Relaxed structures: amorphous SiO2/HfO2 with an oxide layer of 50% Ba and 50% U

Each slab has the added oxide between SiO2 below and HfO2 above. Learned potentials melted, quenched and relaxed it. DFT then relaxed only its middle, for up to 12 steps.

A slab (Ba4Hf24O112Si24U4), relaxed in r2SCAN:
168
Lattice="10.5 0 0 0 10.5 0 0 0 30" pbc="T T F"
O 3.003 5.303 5.165
O 2.218 7.992 5.199
O 0.328 6.162 5.398
O 0.389 10.054 5.436
O 3.007 0.001 5.728
O 3.948 2.685 5.719
Si 1.937 6.441 5.703
O 8.006 0.011 5.856
O 5.602 4.932 5.945
O 9.13 8.247 5.925
Si 4.059 4.326 6.011
Si 1.809 9.397 5.961
O 8.254 5.712 6.163
Si 9.46 9.825 6.219
Si 9.542 6.713 6.276
Si 3.913 1.186 6.438
O 5.473 0.71 6.594
Si 6.841 5.403 6.943
Si 6.946 0.243 7.1
O 2.064 6.485 7.329
O 3.537 4.511 7.492
O 1.465 8.93 7.524
O 9.767 10.467 7.709
O 6.519 6.773 7.766
O 10.076 6.903 7.803
O 3.166 1.264 7.883
O 7.048 4.171 7.998
O 6.835 9.361 7.97
O 7.665 1.368 8.051
Si 1.074 7.456 8.164
Si 9.141 1.09 8.726
Si 6.793 7.977 8.825
O 10.055 2.446 8.961
Si 3.519 4.229 9.069
O 2.179 3.31 9.238
Si 3.098 0.594 9.334
O 3.766 9.632 9.292
O 4.988 3.578 9.449
Si 6.5 4.226 9.563
O 1.294 7.346 9.737
O 8.089 7.768 9.747
O 1.576 0.404 9.922
Si 0.71 3.163 9.862
O 5.595 8.041 9.898
O 3.257 5.547 9.952
O 10.484 4.572 10.123
O 8.899 0.381 10.167
O 7.885 3.784 10.324
O 3.905 1.416 10.5
O 6.142 5.526 10.498
Si 4.373 8.813 10.555
Si 2.323 6.585 10.784
Si 9.149 4.558 11.054
O 3.271 7.863 11.225
O 1.005 2.442 11.318
Si 8.2 7.485 11.337
Si 1.293 0.86 11.468
O 9.046 6.123 11.486
Si 8.966 10.478 11.727
O 4.842 9.842 11.755
Si 4.099 0.804 12.01
O 8.852 8.833 11.975
Si 6.114 5.751 12.13
O 1.573 6.052 12.063
O 0.048 0.115 12.165
O 9.468 3.638 12.331
O 6.897 7.209 12.259
O 2.529 0.448 12.429
O 7.957 0.767 12.662
O 6.774 4.463 12.843
O 4.691 6.09 12.787
O 4.813 1.659 13.114
Ba 0.901 8.141 13.407
U 8.052 2.958 13.793
Ba 1.135 4.213 14
Si 4.24 6.088 14.368
Ba 6.434 9.77 14.36
O 9.498 2.043 14.623
O 2.884 6.948 14.552
O 4.011 4.509 14.675
O 8.869 4.619 14.685
O 6.678 2.357 15.086
O 2.404 2.27 15.166
U 4.364 2.443 15.336
O 5.318 6.964 15.25
O 0.46 6.35 15.541
O 4.553 0.581 15.716
O 8.069 7.369 15.694
O 1.289 8.829 15.955
Hf 9.103 5.811 16.236
Ba 0.517 0.859 16.709
U 2.071 7.234 16.692
O 6.958 9.246 16.814
Hf 6.399 7.227 16.859
O 7.243 5.252 16.96
O 4.45 3.261 17.162
O 10.194 4.253 17.165
O 3.352 5.893 17.164
O 2.455 8.481 18.369
O 8.768 0.412 18.497
O 2.423 0.765 18.511
O 1.218 6.341 18.474
O 5.26 8.516 18.474
O 2.156 3.764 18.609
O 5.609 6.069 18.588
O 8.956 6.286 18.575
Hf 7.041 9.986 18.632
O 5.4 0.66 18.712
O 0.205 2.171 18.771
Hf 4.048 4.465 18.807
U 0.222 4.344 19.045
Hf 7.343 4.892 18.964
Hf 3.755 9.908 19.054
O 5.92 3.556 19.325
O 8.649 3.505 19.585
O 7.376 8.486 19.953
Hf 9.202 1.575 20.09
Hf 1.965 1.947 20.109
O 0.197 8.521 20.132
Hf 5.361 7.32 20.205
Hf 1.845 7.427 20.166
Hf 5.391 1.912 20.308
O 3.724 3.096 20.325
Hf 9.109 7.405 20.286
O 3.755 5.93 20.43
O 7.236 0.87 20.637
O 3.692 8.501 20.567
O 3.744 0.629 20.733
O 0.218 6.028 20.727
O 7.232 5.986 20.686
O 0.364 0.714 20.792
O 0.626 3.51 20.758
O 2.019 7.111 22.346
O 5.522 7.115 22.345
O 9.026 7.112 22.343
O 2.019 1.863 22.362
O 5.516 1.864 22.358
O 9.017 1.866 22.359
O 2.022 4.582 22.545
O 5.521 4.585 22.537
O 9.021 4.584 22.543
O 2.02 9.836 22.549
O 9.022 9.838 22.547
O 5.519 9.838 22.553
Hf 0.271 0.452 22.841
Hf 3.77 0.453 22.845
Hf 7.271 0.453 22.842
Hf 0.272 5.699 22.825
Hf 3.771 5.701 22.824
Hf 7.271 5.702 22.823
Hf 2.021 3.117 23.944
Hf 5.52 3.12 23.939
Hf 9.019 3.118 23.941
Hf 2.02 8.36 23.933
Hf 5.521 8.362 23.935
Hf 9.022 8.361 23.931
O 0.266 1.818 24.316
O 3.772 1.822 24.319
O 7.268 1.824 24.314
O 0.27 7.063 24.301
O 3.774 7.068 24.297
O 7.273 7.069 24.297
O 0.271 4.261 24.359
O 3.772 4.266 24.359
O 7.268 4.267 24.357
O 0.271 9.505 24.363
O 3.767 9.509 24.368
O 7.274 9.51 24.363

A slab (Ba4Hf24O112Si24U4), relaxed in r2SCAN:
168
Lattice="10.5 0 0 0 10.5 0 0 0 30" pbc="T T F"
O 2.867 2.865 5.316
O 5.545 3.432 5.282
O 0.218 3.483 5.277
O 0.972 0.906 5.414
O 7.656 1.917 5.351
O 0.403 8.743 5.471
O 8.999 10.304 5.47
O 10.279 6.094 5.588
O 8.203 4.44 5.687
Si 1.363 2.436 5.804
Si 7.058 3.302 5.899
Si 9.795 4.607 6.038
O 2.228 7.192 6
Si 0.024 10.211 5.992
Si 7.805 0.562 6.216
Si 4.264 2.882 6.162
Si 0.621 7.326 6.211
O 6.435 10.212 6.211
O 4.045 9.175 6.461
O 4.459 1.349 6.69
Si 3.308 7.849 7.009
Si 5.028 10.358 6.994
O 4.31 6.599 7.299
O 1.403 2.57 7.426
O 4.238 3.925 7.419
O 6.815 3.069 7.47
O 10.083 4.404 7.649
O 0.079 10.281 7.629
O 8.265 0.832 7.761
O 2.075 5.135 7.831
O 0.199 7.421 7.795
Si 3.682 5.298 8.053
Si 1.043 3.939 8.225
O 2.537 8.238 8.398
O 5.268 10.115 8.573
Si 9.358 0.05 8.682
Si 6.722 3.301 9.056
O 7.047 4.922 9.12
Si 1.179 7.671 9.13
O 8.464 9.442 9.436
O 4.088 5.45 9.633
O 10.093 1.028 9.735
O 5.401 2.815 9.74
O 4.924 7.953 9.694
O 0.878 3.536 9.767
O 7.983 2.694 9.946
O 8.584 6.876 9.898
O 0.215 8.608 10.045
Si 4.917 9.538 10.015
Si 7.579 5.722 10.393
O 1.62 6.643 10.372
Si 9.147 8.311 10.366
Si 0.371 2.172 10.527
O 3.427 10.015 10.475
Si 4.758 6.635 10.552
O 1.804 1.568 10.976
O 6.207 6.216 11.144
O 5.986 9.789 11.204
Si 8.376 3.161 11.436
Ba 3.933 3.249 11.543
O 8.37 4.802 11.479
Si 2.552 0.265 11.598
O 9.892 2.657 11.725
O 3.804 6.905 11.834
Si 2.192 6.458 11.942
O 8.765 8.411 11.934
O 1.439 9.863 12.296
O 7.298 2.663 12.536
O 2.255 4.992 12.531
O 3.539 0.922 12.677
U 7.078 9.193 12.95
O 1.566 7.452 13.12
O 8.457 0.34 13.181
O 6.672 7.434 13.564
Si 1.508 9.006 13.682
Si 6.713 2.937 14.033
O 5.151 2.449 14.132
O 5.616 9.919 14.09
O 6.811 4.504 14.384
O 10.462 1.997 14.49
O 0.172 9.306 14.539
Hf 4.011 0.637 14.608
O 2.81 9.458 14.556
Ba 4.447 5.508 14.678
Ba 8.62 6.183 14.934
U 9.29 0.487 14.986
O 7.998 9.231 15.018
O 7.472 2.045 15.193
O 2.55 1.802 15.579
O 5.24 7.805 16.128
U 1.036 2.811 16.302
O 5.139 0.525 16.353
O 10.108 3.975 16.463
O 4.865 3.853 16.619
O 10.16 0.888 16.711
O 2.335 4.518 16.703
U 6.426 9.19 16.665
Hf 6.066 2.373 16.895
O 7.926 7.691 17.145
O 7.626 0.146 17.27
O 7.545 3.235 17.839
Ba 3.225 7.714 17.925
O 1.894 2.437 18.251
Hf 3.512 3.884 18.252
O 5.245 9.16 18.447
O 4.868 2.347 18.619
O 10.133 9.204 18.733
O 4.412 5.611 18.793
O 10.02 5.759 18.795
Hf 8.82 7.49 18.97
Hf 8.861 0.379 19.058
O 9.754 2.254 19.074
Hf 8.601 4.139 19.239
O 7.47 6.019 19.397
O 7.718 8.969 19.723
O 7.109 0.858 19.896
O 1.983 4.239 19.951
O 1.816 7.546 20.017
O 1.752 0.503 20.199
Hf 0.956 2.365 20.162
Hf 5.715 5.608 20.337
Hf 5.763 2.236 20.424
Hf 0.786 5.807 20.407
Hf 0.785 9.306 20.435
Hf 5.881 9.395 20.351
O 7.106 3.812 20.494
O 5.051 7.527 20.792
O 9.765 0.284 20.861
O 4.73 0.478 20.901
O 4.593 3.945 20.877
O 10.007 4.063 20.852
O 9.866 7.465 20.862
O 0.617 2.232 22.502
O 5.866 2.232 22.5
O 0.618 5.733 22.503
O 5.868 5.734 22.502
O 0.618 9.232 22.502
O 5.868 9.232 22.503
O 3.339 2.23 22.696
O 8.589 2.23 22.696
O 3.339 5.729 22.697
O 8.59 5.729 22.698
O 3.34 9.228 22.698
O 8.589 9.229 22.697
Hf 4.452 0.479 22.985
Hf 9.703 0.479 22.984
Hf 4.453 3.979 22.985
Hf 9.705 3.979 22.985
Hf 4.454 7.479 22.987
Hf 9.704 7.48 22.986
Hf 1.867 2.228 24.085
Hf 7.117 2.228 24.086
Hf 1.867 5.728 24.088
Hf 7.118 5.728 24.087
Hf 1.868 9.226 24.087
Hf 7.117 9.227 24.086
O 0.572 0.481 24.459
O 3.013 0.477 24.508
O 5.821 0.483 24.458
O 8.263 0.477 24.508
O 0.571 3.982 24.46
O 3.013 3.978 24.511
O 5.822 3.982 24.457
O 8.263 3.978 24.51
O 0.571 7.483 24.462
O 3.012 7.475 24.51
O 5.821 7.482 24.461
O 8.262 7.477 24.509

A slab (Ba4Hf24O112Si24U4), relaxed in r2SCAN:
168
Lattice="10.5 0 0 0 10.5 0 0 0 30" pbc="T T F"
O 1.528 5.65 5.234
O 10.086 7.745 5.333
O 2.357 2.89 5.435
O 7.409 8.107 5.421
O 4.692 8.739 5.374
O 2.846 0.21 5.482
O 0.362 1.265 5.509
O 3.949 4.829 5.858
Si 0.961 7.053 5.915
O 2.122 8.178 5.853
O 8.904 10.155 5.903
Si 1.901 1.433 5.997
Si 2.369 4.428 5.988
O 8.444 2.309 6.134
O 6.804 4.389 6.147
Si 8.849 8.543 6.054
Si 3.306 9.261 6.081
Si 5.981 8.136 6.185
Si 9.491 1.085 6.354
Si 5.364 5.053 6.628
O 5.612 6.641 6.668
Si 8.04 3.655 6.958
O 9.398 4.539 7.209
O 1.598 4.3 7.444
O 0.579 6.617 7.432
O 6.166 9.104 7.492
O 1.927 1.31 7.63
O 8.875 8.168 7.628
O 3.611 9.394 7.68
O 9.86 1.13 7.941
Si 0.256 5.11 7.947
O 5.057 4.369 8.059
O 7.438 3.297 8.435
Si 4.966 9.235 8.571
Si 0.757 1.27 8.746
Si 6.041 3.712 9.199
Si 8.724 8.124 9.234
O 4.88 0.039 9.521
O 8.642 6.474 9.489
O 4.723 7.943 9.529
O 0.823 2.639 9.573
O 0.314 5.074 9.633
O 1.139 0.123 9.79
O 10.154 8.6 9.918
O 7.551 8.911 9.904
O 5.706 2.363 10.028
O 5.65 4.876 10.29
O 2.835 4.221 10.392
Si 1.269 3.857 10.467
O 2.246 8.298 10.466
Si 0.948 9.265 10.646
Si 5.151 1.039 10.739
Si 9.402 5.729 10.682
Si 3.76 7.896 10.816
Si 4.212 4.89 11.048
O 8.697 4.342 11.106
O 3.715 6.387 11.393
O 3.883 1.452 11.684
O 9.31 1.8 11.727
O 6.066 0.222 11.849
O 10.029 6.574 11.824
O 0.597 3.835 11.94
Ba 8.583 9.99 11.922
O 4.289 8.782 12.054
Si 9.442 3.284 12.157
O 0.743 9.566 12.223
O 4.51 4.094 12.374
Si 5.377 9.624 12.899
Si 3.686 1.427 13.312
Ba 1.33 6.414 13.445
O 2.147 1.346 13.664
O 8.906 3.595 13.677
O 6.43 8.743 13.714
O 4.505 0.096 13.898
Si 4.69 4.205 13.973
O 9.487 8.705 14.134
O 4.437 2.566 14.252
O 6.157 4.655 14.459
O 3.573 5.189 14.543
O 2.079 8.708 14.554
U 0.956 10.15 14.571
O 10.429 1.179 14.939
O 9.734 5.703 14.929
O 7.807 0.144 15.159
U 8.309 4.668 15.43
U 8.049 8.789 15.446
O 7.609 6.68 15.854
Ba 4.939 6.698 16.056
O 2.035 0.49 16.233
Ba 5.618 1.133 16.203
Hf 1.232 2.302 16.35
O 9.956 9.188 16.633
O 2.86 3.324 16.72
O 10.07 3.613 16.673
O 7.042 3.668 16.652
O 6.584 8.976 16.889
O 2.79 8.148 17.196
O 1.034 2.258 18.344
O 4.999 2.475 18.456
O 4.836 5.029 18.491
O 8.333 5.059 18.548
O 8.363 2.524 18.645
Hf 3.225 3.677 18.632
O 4.909 7.764 18.641
Hf 10.01 9.184 18.57
O 4.881 10.302 18.616
O 8.244 10.352 18.649
Hf 10.032 3.743 18.733
O 1.421 4.823 18.68
O 1.328 10.248 18.671
Hf 6.672 3.673 18.762
U 3.03 8.961 18.811
O 8.523 7.839 18.971
Hf 6.652 8.96 18.985
O 0.842 7.753 19.198
Hf 1.236 1.161 20.137
Hf 4.894 1.17 20.11
O 3.047 2.186 20.088
Hf 4.851 6.31 20.114
Hf 8.213 6.255 20.145
Hf 8.357 1.173 20.164
Hf 1.464 6.145 20.16
O 3.117 7.414 20.336
O 6.589 2.285 20.368
O 10.128 2.388 20.412
O 6.554 7.459 20.435
O 6.595 4.937 20.517
O 10.067 5.251 20.534
O 3.188 4.911 20.578
O 3.116 10.146 20.56
O 6.564 10.243 20.621
O 10.07 10.267 20.567
O 1.344 0.879 22.262
O 4.845 0.877 22.264
O 8.347 0.88 22.263
O 1.347 6.127 22.261
O 4.846 6.128 22.258
O 8.345 6.13 22.261
O 1.35 3.601 22.457
O 4.848 3.601 22.458
O 8.348 3.602 22.456
O 1.352 8.852 22.459
O 4.848 8.851 22.459
O 8.348 8.853 22.457
Hf 3.099 4.716 22.745
Hf 6.598 4.716 22.744
Hf 10.099 4.716 22.743
Hf 3.101 9.966 22.748
Hf 6.598 9.966 22.748
Hf 10.1 9.966 22.746
Hf 1.348 2.129 23.846
Hf 4.848 2.131 23.848
Hf 8.349 2.131 23.846
Hf 1.349 7.379 23.845
Hf 4.848 7.378 23.845
Hf 8.347 7.38 23.845
O 3.096 0.838 24.218
O 6.598 0.838 24.218
O 10.099 0.834 24.218
O 3.1 6.087 24.215
O 6.596 6.087 24.215
O 10.097 6.084 24.215
O 3.099 3.279 24.275
O 6.599 3.278 24.272
O 10.098 3.275 24.269
O 3.099 8.528 24.277
O 6.598 8.527 24.273
O 10.099 8.524 24.269

A slab (Ba4Hf24O112Si24U4), relaxed in r2SCAN:
168
Lattice="10.5 0 0 0 10.5 0 0 0 30" pbc="T T F"
O 2.196 9.582 5.118
O 3.457 1.497 5.258
O 4.907 9.695 5.277
O 2.229 6.995 5.403
O 3.56 4.339 5.5
O 10.252 8.343 5.634
Si 3.481 10.419 5.689
Si 1.383 8.343 5.837
O 7.583 8.795 5.888
Si 3.714 2.834 6.187
Si 2.72 5.62 6.167
O 10.402 2.577 6.398
Si 6.082 9.27 6.353
O 9.355 0.16 6.473
O 1.267 4.969 6.488
Si 9.071 9.065 6.544
O 5.261 2.635 6.708
O 6.335 0.138 7.168
Si 0.986 3.529 7.162
O 5.471 8.047 7.217
Si 9.438 1.567 7.254
O 2.467 2.821 7.284
O 3.37 10.364 7.329
O 7.912 2.169 7.407
O 3.667 6.087 7.413
O 1.453 8.596 7.443
Si 6.341 1.71 7.524
O 9.073 8.654 8.133
Si 4.519 7.212 8.226
Si 2.511 9.425 8.347
O 0.241 3.894 8.535
O 10.253 1.353 8.648
O 9.43 6.233 8.874
O 3.45 8.221 8.937
O 5.53 6.251 9.036
O 6.066 1.711 9.161
O 1.848 10.433 9.341
O 7.81 4.553 9.413
Si 9.515 4.732 9.361
Si 9.087 7.692 9.456
Si 0.875 1.121 9.785
Si 6.802 5.794 9.921
O 1.711 2.485 10.074
O 7.638 7.181 10.21
O 9.951 8.311 10.604
Si 6.251 1.4 10.74
O 9.932 4.714 10.911
O 3.559 4.014 11.14
O 5.387 0.089 11.193
O 0.578 0.607 11.321
O 7.796 1.267 11.295
O 6.033 5.238 11.271
Si 2.32 3.034 11.48
O 5.677 2.634 11.598
O 4.963 7.961 11.576
O 2.915 9.683 11.695
Si 5.035 4.064 11.844
Si 4.508 9.452 11.939
Si 1.917 0.326 12.218
O 2.788 1.698 12.317
O 1.232 3.722 12.441
Si 10.205 4.288 12.452
Si 8.336 1.703 12.79
O 9.155 3.079 12.759
Ba 9.072 7.768 12.765
O 7.249 9.664 13.271
O 9.388 0.587 13.417
O 4.806 4.569 13.354
U 4.799 6.753 13.378
O 2.995 6.965 13.4
O 10.064 5.463 13.513
O 4.617 9.421 13.618
O 1.399 10.37 13.709
O 7.097 1.748 13.839
O 6.619 6.811 13.845
Si 0.021 0.293 14.502
U 6.394 10.408 14.693
O 0.359 1.556 15.448
O 10.226 9.521 15.464
O 4.625 6.777 15.59
O 7.98 5.378 15.734
O 7.475 8.613 15.672
Ba 2.917 9.207 15.786
O 5.019 0.379 15.927
Ba 0.063 5.273 16.091
O 2.575 4.417 16.174
O 7.676 0.545 16.354
U 6.995 6.72 16.441
Hf 8.824 9.585 17.008
Si 0.29 1.742 17.067
U 3.783 5.488 17.108
O 5.704 4.97 17.154
O 2.343 6.996 17.307
O 9.066 7.429 17.282
O 9.845 3.013 17.379
O 5.812 7.848 17.503
O 1.821 1.716 17.61
Ba 5.928 2.285 17.722
O 9.994 0.571 17.911
O 3.7 3.912 18.831
O 8.008 9.161 18.947
O 7.761 3.887 19.026
O 0.469 6.14 19.062
O 4.112 6.365 19.121
O 0.533 8.716 19.135
O 7.389 6.552 19.174
O 3.832 8.84 19.168
Hf 9.116 2.477 19.346
Hf 2.497 2.362 19.398
Hf 2.167 7.434 19.402
Hf 9.307 7.396 19.379
O 4.255 1.233 19.518
O 7.382 1.295 19.513
O 0.602 3.229 19.559
Hf 5.688 7.659 19.557
O 2.028 0.75 20.574
Hf 3.84 10.184 20.62
Hf 7.769 10.269 20.618
O 9.539 0.842 20.692
Hf 0.501 4.861 20.702
Hf 4.1 4.883 20.714
Hf 7.447 4.955 20.668
Hf 0.493 9.995 20.714
O 2.267 6.037 20.847
O 9.254 6.036 20.891
O 5.835 9.227 20.926
O 5.703 6.279 21.024
O 5.75 3.707 21.137
O 9.274 8.754 21.133
O 2.493 3.525 21.185
O 9.166 3.555 21.166
O 2.235 8.758 21.153
O 0.532 4.747 22.814
O 4.031 4.745 22.815
O 7.534 4.747 22.814
O 0.532 9.995 22.796
O 4.029 9.994 22.795
O 7.531 9.994 22.798
O 0.534 2.224 23.005
O 4.036 2.221 23.004
O 7.535 2.223 23.006
O 0.532 7.468 22.997
O 4.034 7.469 22.998
O 7.533 7.468 22.997
Hf 2.285 3.337 23.3
Hf 5.784 3.337 23.301
Hf 9.284 3.339 23.3
Hf 2.283 8.586 23.28
Hf 5.784 8.585 23.28
Hf 9.284 8.584 23.28
Hf 0.534 0.749 24.383
Hf 4.034 0.747 24.383
Hf 7.535 0.749 24.385
Hf 0.533 6.005 24.393
Hf 4.033 6.006 24.394
Hf 7.533 6.005 24.395
O 2.284 9.96 24.749
O 5.782 9.96 24.747
O 9.286 9.958 24.748
O 2.285 1.899 24.82
O 5.786 1.898 24.823
O 9.284 1.897 24.822
O 2.281 4.713 24.769
O 5.783 4.713 24.769
O 9.282 4.713 24.769
O 2.282 7.155 24.814
O 5.783 7.155 24.816
O 9.283 7.154 24.815

A slab (Ba4Hf24O112Si24U4), relaxed in r2SCAN:
168
Lattice="10.5 0 0 0 10.5 0 0 0 30" pbc="T T F"
O 2.8 1.732 5.103
O 3.78 4.45 5.196
O 2.109 9.531 5.335
O 5.702 6.305 5.451
O 2.849 6.98 5.528
Si 4.111 5.93 5.847
Si 3.501 2.99 5.885
O 8.087 7.658 5.921
Si 2.239 0.499 6.034
O 0.204 7.961 6.234
Si 1.842 8.138 6.177
O 8.111 5.045 6.324
Si 7.133 6.383 6.323
O 4.866 2.257 6.375
O 9.102 10.183 6.439
O 0.777 1.049 6.46
O 8.94 2.442 6.748
Si 9.228 8.556 6.691
Si 9.775 1.052 7.048
O 2.535 3.349 7.15
O 3.264 0.193 7.315
Si 8.142 3.76 7.349
O 4.159 5.885 7.471
O 6.579 3.515 7.627
O 2.259 8.384 7.746
Si 5.511 2.351 7.85
O 6.653 6.576 7.866
O 4.837 8.443 7.879
Si 3.508 9.333 8.209
Si 5.133 6.892 8.314
O 8.918 8.432 8.281
O 6.283 1.079 8.495
O 9.939 0.973 8.668
Si 2.794 3.078 8.719
O 4.367 2.756 8.918
O 8.663 4.085 8.86
Si 9.29 9.875 9.206
O 2.348 4.462 9.446
O 1.925 1.941 9.493
O 3.413 9.446 9.848
O 5.044 6.57 9.87
Si 6.904 1.064 10.004
O 7.963 10.343 9.998
O 10.385 9.323 10.233
Si 8.308 3.909 10.411
O 7.477 2.491 10.51
O 7.434 5.208 10.866
O 5.732 0.735 11.016
Si 2.221 4.699 11.037
Si 1.817 1.837 11.119
O 9.551 3.805 11.411
Si 4.585 6.251 11.376
Si 3.241 8.933 11.407
O 1.143 5.755 11.534
O 0.571 0.951 11.624
O 3.233 1.303 11.631
O 3.756 4.882 11.561
O 3.505 7.389 11.695
Si 0.346 9.839 11.69
O 1.689 3.318 11.769
O 1.775 9.191 11.989
Si 4.636 0.747 12.178
Si 7.372 5.999 12.304
O 8.046 7.49 12.348
O 4.316 9.649 12.412
O 5.759 6.24 12.477
O 9.774 9.449 12.821
U 10.468 4.795 13.123
O 8.113 5.079 13.383
Si 9.14 8.046 13.436
O 5.141 1.314 13.553
O 10.296 6.963 13.689
Ba 7.435 2.529 14.158
O 9.973 3.344 14.296
O 1.39 5.039 14.353
O 8.612 8.416 14.916
O 3.202 8.953 15.208
U 4.79 9.957 15.171
O 6.641 10.401 15.181
Ba 3.728 5.972 15.348
O 5.944 7.772 15.335
O 6.057 4.347 15.459
O 3.753 1.079 15.915
O 3.128 3.723 16.148
Ba 0.512 8.413 16.349
U 7.213 8.36 16.631
O 8.173 3.381 16.73
Ba 0.537 4.019 16.788
Si 3.481 2.369 16.874
O 5.441 9.472 17.141
U 6.751 4.522 17.235
O 8.255 6.322 17.324
O 1.705 6.482 17.329
O 8.596 9.239 17.45
O 5.412 5.971 17.502
O 2.122 1.976 17.721
O 4.801 2.469 17.855
O 6.892 7.758 19.148
O 10.456 7.77 19.098
O 10.443 0.002 19.241
O 10.341 2.526 19.225
O 7.124 2.555 19.214
O 10.455 5.236 19.222
O 3.531 7.834 19.179
O 7.035 0.062 19.319
O 7.008 5.179 19.329
O 3.47 5.254 19.303
Hf 1.763 6.59 19.302
O 3.486 0.3 19.371
Hf 5.37 1.255 19.425
Hf 8.769 6.586 19.418
Hf 1.567 1.237 19.48
Hf 5.136 6.625 19.55
Hf 8.734 1.323 19.71
O 1.894 2.808 20.684
O 5.087 2.793 20.728
Hf 10.487 9.101 20.75
Hf 3.473 9.23 20.746
Hf 6.995 3.853 20.839
Hf 10.481 3.956 20.76
Hf 6.954 9.135 20.775
Hf 3.466 4.064 20.863
O 8.709 8.014 20.923
O 1.737 8.06 20.881
O 5.211 8.055 21.041
O 1.682 0.052 21.236
O 5.275 0.072 21.223
O 8.732 2.745 21.163
O 1.686 5.295 21.232
O 5.253 5.324 21.239
O 8.736 5.291 21.173
O 8.748 0.038 21.267
O 3.477 4.156 22.905
O 6.977 4.155 22.907
O 10.477 4.157 22.908
O 3.478 9.405 22.905
O 6.977 9.406 22.906
O 10.476 9.407 22.905
O 3.477 1.432 23.101
O 6.978 1.433 23.103
O 10.477 1.433 23.102
O 3.477 6.683 23.103
O 6.979 6.682 23.102
O 10.478 6.685 23.099
Hf 1.726 0.32 23.387
Hf 5.227 0.32 23.39
Hf 8.726 0.321 23.39
Hf 1.727 5.571 23.39
Hf 5.227 5.57 23.39
Hf 8.728 5.57 23.39
Hf 3.478 2.906 24.488
Hf 6.977 2.907 24.491
Hf 10.478 2.906 24.491
Hf 3.478 8.156 24.49
Hf 6.979 8.155 24.489
Hf 10.478 8.155 24.488
O 1.726 1.76 24.913
O 5.227 1.76 24.914
O 8.728 1.762 24.915
O 1.73 4.201 24.862
O 5.223 4.201 24.863
O 8.724 4.202 24.865
O 1.726 7.01 24.915
O 5.228 7.01 24.915
O 8.73 7.01 24.915
O 1.726 9.451 24.861
O 5.227 9.45 24.863
O 8.726 9.45 24.863
